Relaxed surfaces of Li12Al13O26 (R-3)

Miller indices refer to the conventional cell with roughly a = 10.1 Å, c = 14.1 Å. A slab's termination, or an adsorbate's site, needn't be the most stable one. Unless it was free, the lattice is the bulk crystal's, which may come from another functional.

A (01-12) slab (26 Al, 24 Li and 52 O atoms), relaxed in r2SCAN:
102
Lattice="7.499 0 0 0 10.1069 0 0 0 24.7984" pbc="T T F"
O 0.451 0.025 7.071
Li 2.629 3.863 7.199
O 5.147 8.097 7.199
O 1.141 2.803 7.456
Li 3.624 7.048 7.541
Al 6.428 9.234 7.478
O 5.601 0.67 7.559
Al 7.171 1.634 7.687
O 1.754 5.434 7.85
Li 3.981 9.592 7.893
O 6.26 3.18 8.09
Al 0.208 4.267 8.145
O 2.249 8.133 8.276
Li 4.659 1.994 8.483
O 6.845 5.816 8.475
Al 0.805 6.915 8.512
O 2.816 0.773 8.714
Al 1.306 9.719 8.713
O 7.322 8.435 8.829
Li 5.218 4.647 8.87
O 3.361 3.504 9.059
Li 5.625 7.32 9.121
Al 1.86 2.314 9.213
O 0.374 1.193 9.34
O 3.904 6.223 9.507
Al 2.418 5.048 9.642
O 0.907 3.893 9.807
O 4.354 8.929 9.98
Li 6.633 2.644 10.141
Al 2.889 7.79 10.071
O 1.422 6.582 10.201
O 4.901 1.601 10.43
Al 3.435 0.39 10.47
Li 7.196 5.45 10.59
O 1.878 9.325 10.551
O 5.472 4.279 10.827
Al 3.951 3.117 10.936
Li 0.125 8.245 10.906
O 2.446 1.959 10.993
O 5.997 7.007 11.247
Li 0.644 0.726 11.259
Al 4.494 5.844 11.322
O 2.992 4.668 11.394
Al 5.014 8.56 11.716
O 6.506 9.704 11.728
Li 1.253 3.488 11.772
O 3.491 7.38 11.826
O 7.021 2.322 12.092
Al 5.523 1.151 12.153
Li 1.78 6.22 12.204
O 4.002 10.103 12.251
O 0.056 5.057 12.547
Al 6.034 3.902 12.645
Li 2.278 8.94 12.594
O 4.535 2.732 12.706
Li 2.804 1.566 13.026
O 0.567 7.78 12.972
O 5.05 5.456 13.07
Al 6.543 6.6 13.082
O 1.065 0.385 13.404
Li 3.414 4.327 13.54
Al 7.062 9.316 13.477
O 5.559 8.154 13.551
O 1.611 3.094 13.806
Al 0.107 1.936 13.862
Li 3.933 6.916 13.893
O 6.085 0.775 13.971
O 2.18 5.835 14.247
Li 4.361 9.71 14.209
Al 0.623 4.663 14.329
O 6.656 3.453 14.369
O 2.635 8.578 14.597
Li 4.924 2.409 14.658
Al 1.168 7.37 14.727
O 7.203 6.232 14.819
O 3.151 1.161 14.991
Al 1.639 0.005 15.156
O 0.154 8.938 15.291
O 3.684 3.861 15.459
Al 2.198 2.74 15.586
O 0.697 1.549 15.74
Li 5.932 7.84 15.677
Li 6.339 0.406 15.929
O 4.234 6.725 15.97
O 1.241 4.28 16.085
Al 2.752 5.441 16.086
Li 6.898 3.059 16.316
Al 3.253 8.246 16.286
O 4.712 9.344 16.323
O 1.809 7.027 16.522
Al 3.849 0.786 16.654
O 5.297 1.873 16.709
Li 0.077 5.568 16.905
O 2.304 9.726 16.949
Al 4.386 3.42 17.112
O 5.956 4.383 17.239
O 2.916 2.251 17.342
Al 5.129 5.927 17.321
Li 0.434 8.112 17.257
Li 1.429 1.191 17.6
O 6.409 7.064 17.599
O 3.607 5.028 17.727

A (11-23) slab (39 Al, 36 Li and 78 O atoms), relaxed in r2SCAN:
153
Lattice="7.499 0 0 -0.6883 16.1263 0 0 0 24.248" pbc="T T F"
O 3.477 11.339 6.961
O 5.359 8.43 7.113
O 7.33 1.931 7.207
Li 2.421 12.906 7.185
Al 4.282 9.857 7.342
O 1.028 15.109 7.332
Li 6.236 3.541 7.405
Al 0.631 0.438 7.579
O 5 5.615 7.663
Al 4.046 7.237 7.749
O 2.952 8.762 7.699
Li 1.802 10.468 7.761
Li 5.667 1.046 8.014
O 0.712 12.36 7.959
Al -0.321 13.973 8.036
O 6.118 15.486 7.989
O 2.616 6.146 8.093
O 4.553 2.94 8.192
Li 1.418 7.768 8.229
O 5.774 12.837 8.174
Al 3.574 4.601 8.285
O 0.154 9.714 8.443
O 2.154 3.506 8.609
Al 6.724 11.36 8.579
Li 4.665 14.488 8.648
O 4.009 0.313 8.704
Al 3.09 1.957 8.815
Li 1.01 5.212 8.809
Al 6.233 8.573 8.823
O 5.22 10.281 8.848
O 1.593 0.888 9.047
O -0.274 6.964 8.964
Li 4.114 12.012 8.996
Al 1.888 15.312 9.091
Li 0.435 2.612 9.157
O 2.865 13.665 9.173
O 6.723 4.232 9.441
Al 5.754 5.864 9.399
O 4.737 7.509 9.449
Li 3.426 9.172 9.716
O 0.417 14.268 9.692
O 2.29 10.948 9.794
Al 1.327 12.607 9.757
O 6.139 1.526 10.045
Al 5.22 3.177 9.996
O 4.231 4.806 10.002
Li 6.549 15.777 9.998
Li 3.02 6.501 10.209
O 1.784 8.256 10.331
Al 0.784 9.882 10.281
O -0.163 11.513 10.276
Al 4.627 0.485 10.543
O 3.666 2.134 10.539
O 4.884 15.003 10.607
Li 2.483 3.823 10.749
O 6.787 8.82 10.717
O 1.301 5.553 10.839
Al 0.285 7.19 10.781
Li 5.578 10.62 10.96
Al 3.435 13.905 11.039
O 2.425 15.553 10.96
O 4.348 12.253 11.129
Li 1.926 1.117 11.236
O 6.313 6.099 11.241
Al 7.287 4.473 11.344
O 0.779 2.845 11.378
Li 5.111 7.844 11.433
O 1.904 12.856 11.518
O 3.88 9.567 11.648
Al 2.88 11.202 11.587
O 5.791 3.413 11.737
Li 0.656 14.522 11.668
Al 6.751 1.801 11.846
O 0.211 0.137 11.895
Li 4.655 5.078 12.029
Al 2.373 8.499 12.124
O 1.383 10.124 12.079
O 3.363 6.874 12.169
Li 0.091 11.92 12.219
O 5.223 0.735 12.353
Al 5.494 15.198 12.402
O 6.454 13.585 12.511
Li 4.09 2.476 12.58
O 0.866 7.432 12.6
O 2.842 4.142 12.73
Al 1.866 5.796 12.661
Li -0.365 9.154 12.815
Al 4.958 12.525 12.904
O 3.967 14.153 12.87
O 5.932 10.899 13.007
Li 2.82 15.881 13.012
O 0.398 4.746 13.119
Al 1.311 3.093 13.209
O 2.321 1.445 13.288
Li 6.667 6.378 13.288
O 3.445 11.445 13.409
O 5.458 8.178 13.531
Al 4.461 9.808 13.467
Li 2.263 13.175 13.499
O 7.361 1.995 13.641
Al 0.807 0.387 13.705
O 1.08 14.865 13.709
O 2.962 8.742 13.917
O 4.909 5.486 13.972
Al 3.962 7.117 13.967
Li 1.726 10.497 14.039
Li 5.696 1.221 14.25
O 0.515 12.192 14.246
O 6.106 15.473 14.203
Al -0.474 13.821 14.252
Al 3.419 4.392 14.491
O 2.456 6.05 14.454
Li 1.32 7.827 14.532
O 4.329 2.73 14.556
O 0.009 9.49 14.799
Al 6.491 11.134 14.849
O 5.522 12.766 14.807
O 1.881 3.333 15.075
Li 4.311 14.387 15.091
Al 2.858 1.686 15.157
O 3.153 16.111 15.201
Li 0.632 4.986 15.252
O 5.02 10.035 15.284
O 7.025 6.718 15.4
Al 6.013 8.426 15.425
Li 3.736 11.786 15.439
Al 1.656 15.041 15.433
O 1.425 0.559 15.544
Li 0.082 2.51 15.6
O 2.592 13.492 15.639
Al 5.521 5.638 15.669
O 4.592 7.285 15.805
Li 3.328 9.23 16.019
Al 1.172 12.398 15.963
O 6.471 4.161 16.074
O 0.193 14.058 16.056
Al 5.067 3.025 16.212
O 2.13 10.853 16.155
Li 6.578 15.952 16.234
O 6.127 1.513 16.259
O 4.034 4.638 16.289
Li 2.944 6.53 16.487
O 1.794 8.237 16.549
Al 0.7 9.762 16.499
O -0.254 11.383 16.585
Al 4.804 0.434 16.669
Li 6.009 13.457 16.843
O 3.718 1.889 16.916
Al 0.464 7.141 16.906
O 4.915 15.067 17.041
Li 2.325 4.092 17.063
O 6.886 8.569 17.135
O 1.269 5.659 17.287

A (02-21) slab (39 Al, 36 Li and 78 O atoms), relaxed in r2SCAN:
153
Lattice="10.1069 0 0 -5.0534 9.8619 0 0 0 26.5471" pbc="T T F"
O -1.56 4.207 6.754
Li 4.174 1.02 7.242
O 5.616 2.459 7.226
O -2.712 9.273 7.178
Al 7.129 3.346 7.298
O 4.469 7.363 7.55
O 1.247 4.505 7.648
Li 2.874 5.842 7.602
Al -4.117 8.287 7.622
Al -0.275 3.564 7.84
Li 6.637 0.826 8.028
O -0.007 9.365 7.99
O 8.234 2.18 8.061
Al -1.534 8.36 8.21
O 3.881 4.403 8.364
Li 5.396 5.751 8.407
O -3.024 7.087 8.368
O 0.801 2.223 8.581
Al 2.338 3.413 8.555
O 2.666 9.236 8.696
Li 9.313 0.745 8.818
Al 5.036 3.085 8.948
O 6.639 4.163 8.871
Li -1.938 5.618 8.906
O -0.378 7.067 8.901
Al 1.125 8.255 8.878
O 3.481 2.003 9.091
Li 1.851 0.622 9.205
O 5.464 9.023 9.194
Al 3.873 7.962 9.294
Li 0.771 5.507 9.421
O 2.294 6.856 9.412
O -0.784 4.027 9.579
Al 7.788 2.881 9.784
Li 4.634 0.412 9.936
O 6.21 1.797 9.854
O -1.966 8.847 9.961
Al -3.51 7.736 10.124
O 5.05 6.635 10.184
O 1.953 3.833 10.301
Li 3.55 5.206 10.266
Al 0.395 2.684 10.402
O 8.94 1.645 10.542
Li 7.513 0.169 10.614
O 0.749 8.65 10.628
Al -0.794 7.527 10.732
O 4.67 3.59 10.843
Li 6.212 5.003 10.924
O -2.321 6.418 10.863
Al 3.129 2.523 11.032
O 1.602 1.46 11.145
O 3.454 8.387 11.167
Al 1.94 7.329 11.33
O 7.379 3.422 11.529
Li -1.164 4.828 11.514
O 0.392 6.241 11.462
Al 5.828 2.302 11.635
O 4.267 1.205 11.767
Li -2.442 9.686 11.795
O -3.867 8.198 11.884
Al 4.656 7.178 11.968
O 3.105 6.04 12.094
O 0.004 3.225 12.191
Li 1.562 4.629 12.153
Al 8.57 2.098 12.326
O 7.015 1.003 12.43
O -1.167 8.038 12.519
Li 0.382 9.459 12.474
Al -2.722 6.927 12.657
O 2.737 3.024 12.841
O 5.827 5.828 12.779
Al 1.161 1.902 12.941
Li 4.312 4.402 12.912
Li 3.177 9.292 13.043
O -0.392 0.848 13.148
O 1.55 7.85 13.133
Al 0 6.749 13.274
O 5.446 2.789 13.4
O -1.55 5.648 13.414
Li 6.93 4.206 13.504
Al 3.892 1.735 13.606
Li -4.312 9.096 13.635
O 2.316 0.612 13.706
O 4.28 7.67 13.768
Al 2.722 6.571 13.89
O 1.167 5.46 14.029
O 8.146 2.633 14.117
Li -0.382 4.039 14.074
Al 6.59 1.538 14.221
O 5.049 0.412 14.356
Li -1.562 8.869 14.394
O -3.105 7.458 14.453
Al 5.451 6.32 14.58
O 3.867 5.3 14.663
O 0.786 2.432 14.78
Li 2.442 3.812 14.752
Al 9.333 1.334 14.912
O 7.781 0.215 15.018
Li 1.164 8.67 15.034
O -0.392 7.257 15.086
Al -1.94 6.169 15.218
O 3.451 2.176 15.402
O 6.653 5.111 15.38
Al 1.924 1.113 15.515
Li 3.895 8.495 15.624
O 0.384 0.046 15.704
O 2.321 7.08 15.684
Al 0.794 5.971 15.815
Li 7.647 3.467 15.933
O -0.749 4.848 15.919
O 6.22 1.991 16.005
Al 4.659 0.952 16.145
O -1.953 9.665 16.246
Li -3.55 8.292 16.281
Al 3.51 5.762 16.423
O 5.057 6.863 16.363
Li 0.419 3.224 16.611
O 1.966 4.651 16.586
O 8.95 1.839 16.693
Al 7.372 0.755 16.763
O 0.784 9.471 16.969
O -2.294 6.642 17.135
Li -0.771 7.991 17.126
Li 3.203 3.014 17.342
Al 6.234 5.536 17.253
O 4.643 4.475 17.353
O 1.573 1.633 17.456
Al 0.017 0.551 17.599
O 0.378 6.431 17.646
Li 1.938 7.88 17.641
Li 5.847 2.892 17.729
Al -1.125 5.243 17.669
O 3.468 9.335 17.676
O 7.441 4.262 17.851
Al 2.715 0.223 17.992
O 4.252 1.413 17.966
Li 4.711 7.747 18.14
O 3.024 6.411 18.179
O -3.881 9.095 18.183
Al 1.534 5.138 18.337
O 6.926 1.456 18.486
Li 8.524 2.81 18.519
O 0.007 4.133 18.557
Al 5.329 0.073 18.708
Al 4.117 5.211 18.925
Li -2.874 7.656 18.945
O -1.247 8.993 18.899
O 5.638 6.135 18.997
Al 8.031 0.29 19.249
O -0.563 1.178 19.321
Li 0.88 2.616 19.306
O 2.712 4.225 19.369
O 1.56 9.291 19.793
